Relaxed structures: Fd-3m MgAl2O4(110) on Fd-3m CoAl2O4(110)

1 cell of MgAl2O4(110) on 1 of CoAl2O4(110), with [1-10] along [1-10]; the film is strained by +0.1% and +0.1% in the plane and +0.0% along its normal. The learned potential PET-MAD placed the film on the substrate, for up to three pairs of terminations. DFT then relaxed up to 6 Å on each side of the interface, with the rest of the substrate held and the rest of the film rigid, and the same atoms of each slab alone.

The interface (56 Al, 14 Co, 14 Mg and 112 O atoms), relaxed in r2SCAN+rVV10:
196
Lattice="5.7049 0 0 0 8.0679 0 0 0 53.76" pbc="T T F"
O 2.859 3.457 6.719
Al 2.854 5.051 7.245
O 2.854 6.868 7.199
Co 2.853 2.072 8.022
O 1.371 0.87 8.47
O 4.334 0.868 8.471
O 1.527 5.236 8.473
O 4.176 5.238 8.476
Al 1.568 7.185 8.541
Al 4.139 7.184 8.544
Co 5.703 4.154 8.606
O 0.001 7.143 9.53
Al 0 1.057 9.67
O 2.852 6.906 9.821
Al 2.852 5.024 9.938
O 0 2.91 9.976
O 2.853 3.168 9.975
Al 1.44 2.994 11.248
Al 4.265 2.995 11.248
Co 0 6.098 11.243
Co 2.852 0.091 11.322
O 1.244 1.122 11.255
O 4.46 1.121 11.254
O 1.56 4.929 11.282
O 4.144 4.93 11.283
O 0 2.91 12.517
O 2.852 3.141 12.517
Al 0 1.008 12.68
Al 2.852 5.042 12.68
O 2.852 6.944 12.844
O 0 7.175 12.844
O 1.263 0.893 14.106
O 4.442 0.893 14.106
Co 2.852 2.017 14.106
Co 0 4.034 14.106
O 1.59 5.158 14.106
O 4.115 5.158 14.106
Al 1.426 7.059 14.106
Al 4.279 7.059 14.106
O 2.852 6.944 15.369
O 0 7.175 15.369
Al 0 1.008 15.533
Al 2.852 5.042 15.533
O 0 2.91 15.696
O 2.852 3.141 15.696
Co 2.852 0 16.959
O 1.263 1.124 16.959
O 4.442 1.124 16.959
Al 1.426 3.025 16.959
Al 4.279 3.025 16.959
O 1.59 4.927 16.959
O 4.115 4.927 16.959
Co 0 6.051 16.959
O 0 2.91 18.222
O 2.852 3.141 18.222
Al 0 1.008 18.385
Al 2.852 5.042 18.385
O 2.852 6.944 18.549
O 0 7.175 18.549
O 1.263 0.893 19.811
O 4.442 0.893 19.811
Co 2.852 2.017 19.811
Co 0 4.034 19.811
O 1.59 5.158 19.811
O 4.115 5.158 19.811
Al 1.426 7.059 19.811
Al 4.279 7.059 19.811
O 2.852 6.944 21.074
O 0 7.175 21.074
Al 0 1.008 21.237
Al 2.852 5.042 21.237
O 0 2.91 21.401
O 2.852 3.141 21.401
Co 2.853 0.001 22.66
O 1.264 1.124 22.661
O 4.441 1.124 22.661
Al 1.426 3.026 22.66
Al 4.279 3.026 22.66
O 1.589 4.927 22.661
O 4.116 4.927 22.661
Co 0 6.05 22.66
O 0 2.907 23.919
O 2.853 3.145 23.92
Al 0 1.006 24.085
Al 2.852 5.045 24.085
O 2.853 6.945 24.247
O 0.001 7.175 24.248
O 1.265 0.894 25.509
O 4.441 0.894 25.51
Co 2.853 2.021 25.5
Co 0 4.031 25.499
O 1.589 5.158 25.51
O 4.117 5.158 25.509
Al 1.427 7.06 25.511
Al 4.279 7.06 25.511
O 2.853 6.948 26.779
O 0.001 7.172 26.778
Al 0.001 1.012 26.937
Al 2.854 5.04 26.937
O 0.001 2.913 27.092
O 2.853 3.139 27.092
Mg 2.854 0.009 28.347
Mg 0.001 6.044 28.347
O 1.273 1.12 28.356
O 4.435 1.121 28.356
Al 1.427 3.026 28.357
Al 4.28 3.026 28.357
O 1.583 4.932 28.355
O 4.125 4.932 28.355
O 0.001 2.917 29.626
O 2.854 3.135 29.626
Al 0.001 1.008 29.779
Al 2.854 5.045 29.779
O 2.854 6.953 29.928
O 0.002 7.167 29.928
O 1.274 0.899 31.202
O 4.434 0.899 31.202
Mg 2.854 2.016 31.203
Mg 0.001 4.036 31.203
O 1.581 5.153 31.201
O 4.126 5.153 31.201
Al 1.427 7.06 31.201
Al 4.28 7.06 31.201
O 2.854 6.949 32.476
O 0.001 7.173 32.478
Al 0.001 1.01 32.629
Al 2.854 5.043 32.629
O 0.002 2.915 32.781
O 2.853 3.138 32.78
Mg 2.852 0.001 34.054
O 1.275 1.121 34.054
O 4.431 1.121 34.055
Al 1.428 3.027 34.054
Al 4.28 3.026 34.054
O 1.58 4.933 34.053
O 4.129 4.931 34.054
Mg 0.002 6.051 34.054
O 0.002 2.915 35.327
O 2.853 3.139 35.329
Al 0.001 1.009 35.48
Al 2.854 5.043 35.48
O 2.854 6.949 35.632
O 0.001 7.172 35.631
O 1.276 0.897 36.905
O 4.433 0.899 36.904
Mg 2.855 2.017 36.905
Mg 0 4.035 36.905
O 1.579 5.155 36.906
O 4.127 5.155 36.906
Al 1.427 7.06 36.905
Al 4.28 7.061 36.905
O 2.854 6.949 38.178
O 0.001 7.173 38.18
Al 0.001 1.01 38.331
Al 2.854 5.043 38.33
O 0.002 2.915 38.483
O 2.853 3.138 38.482
Mg 2.852 0.001 39.756
O 1.275 1.121 39.756
O 4.431 1.121 39.757
Al 1.428 3.027 39.756
Al 4.28 3.026 39.756
O 1.58 4.933 39.755
O 4.129 4.931 39.756
Mg 0.002 6.051 39.756
O 0.002 2.915 41.029
O 2.853 3.139 41.031
Al 0.001 1.009 41.181
Al 2.854 5.043 41.181
O 2.854 6.949 41.334
O 0.001 7.172 41.333
Mg 0.001 4.118 42.548
O 1.288 0.893 42.572
O 4.418 0.89 42.579
Mg 2.855 2.04 42.627
O 1.602 5.159 42.598
O 4.108 5.162 42.6
Al 1.427 7.036 42.61
Al 4.281 7.037 42.611
Al 0.001 0.987 43.916
O 2.854 6.967 43.9
O 0.003 7.188 43.913
O 5.694 2.875 44.025
Al 2.864 5.093 44.149
O 2.865 3.117 44.294
O 1.352 1.226 45.348
Al 1.302 3.147 45.283
Al 4.412 3.146 45.309
Mg 2.827 0.014 45.432
O 4.353 1.19 45.408
O 1.499 4.903 45.362
O 4.221 4.91 45.383
Mg 0.019 6.099 45.714
Al 0.029 1.047 46.576
O 0.014 2.858 46.646
O 0.141 7.508 47.06

The strained slab of Fd-3m MgAl2O4(110) alone (28 Al, 14 Mg and 56 O atoms), relaxed in r2SCAN+rVV10:
98
Lattice="5.7049 0 0 0 8.0679 0 0 0 33.6" pbc="T T F"
O 0.844 7.558 6.739
O 0.081 2.838 6.951
Al 0.165 1.038 7.078
Mg 0.105 6.117 7.931
O 4.351 1.064 8.042
Mg 2.634 7.977 7.997
Al 4.431 3.155 8.229
O 4.261 4.936 8.161
O 1.535 4.897 8.256
O 1.366 1.301 8.41
Al 1.32 3.161 8.363
O 2.922 3.132 9.289
Al 2.912 5.11 9.437
O 5.643 2.893 9.567
Al 0.009 1 9.7
O 2.856 6.985 9.668
O 0.016 7.195 9.692
O 4.417 0.893 11.008
Mg 2.857 2.04 10.951
O 1.609 5.157 10.996
O 4.114 5.176 10.979
Al 1.436 7.039 10.987
Al 4.277 7.052 10.975
O 1.285 0.901 11.053
Mg 0 4.123 11.059
O 2.854 6.949 12.265
O 0.001 7.173 12.267
Al 0.001 1.01 12.417
Al 2.854 5.044 12.417
O 0.002 2.915 12.57
O 2.853 3.138 12.568
Mg 2.852 0.001 13.842
O 1.275 1.122 13.843
O 4.431 1.121 13.844
Al 1.428 3.027 13.843
Al 4.28 3.026 13.843
O 1.58 4.933 13.842
O 4.129 4.932 13.842
Mg 0.002 6.051 13.843
O 0.002 2.915 15.116
O 2.853 3.139 15.117
Al 0.001 1.01 15.268
Al 2.854 5.044 15.268
O 2.854 6.949 15.421
O 0.001 7.172 15.419
O 1.276 0.898 16.693
O 4.433 0.899 16.693
Mg 2.855 2.018 16.694
Mg 0 4.035 16.693
O 1.579 5.155 16.694
O 4.127 5.156 16.694
Al 1.427 7.06 16.694
Al 4.28 7.061 16.694
O 2.854 6.949 17.966
O 0.001 7.173 17.968
Al 0.001 1.01 18.119
Al 2.854 5.044 18.119
O 0.002 2.915 18.272
O 2.853 3.138 18.27
Mg 2.852 0.001 19.544
O 1.275 1.122 19.545
O 4.431 1.121 19.545
Al 1.428 3.027 19.545
Al 4.28 3.026 19.545
O 1.58 4.933 19.544
O 4.129 4.932 19.544
Mg 0.002 6.051 19.545
O 0.002 2.915 20.817
O 2.853 3.139 20.819
Al 0.001 1.01 20.97
Al 2.854 5.044 20.97
O 2.854 6.949 21.123
O 0.001 7.172 21.121
Mg 0.001 4.118 22.337
O 1.288 0.893 22.361
O 4.418 0.891 22.368
Mg 2.855 2.041 22.416
O 1.602 5.16 22.387
O 4.108 5.163 22.389
Al 1.427 7.036 22.398
Al 4.281 7.038 22.4
Al 0.001 0.987 23.704
O 2.854 6.967 23.689
O 0.003 7.188 23.702
O 5.694 2.876 23.814
Al 2.864 5.094 23.937
O 2.865 3.117 24.082
O 1.352 1.226 25.137
Al 1.302 3.148 25.072
Al 4.412 3.146 25.097
Mg 2.827 0.014 25.221
O 4.353 1.19 25.197
O 1.499 4.904 25.151
O 4.221 4.91 25.171
Mg 0.019 6.1 25.502
Al 0.029 1.048 26.365
O 0.014 2.859 26.435
O 0.141 7.508 26.849
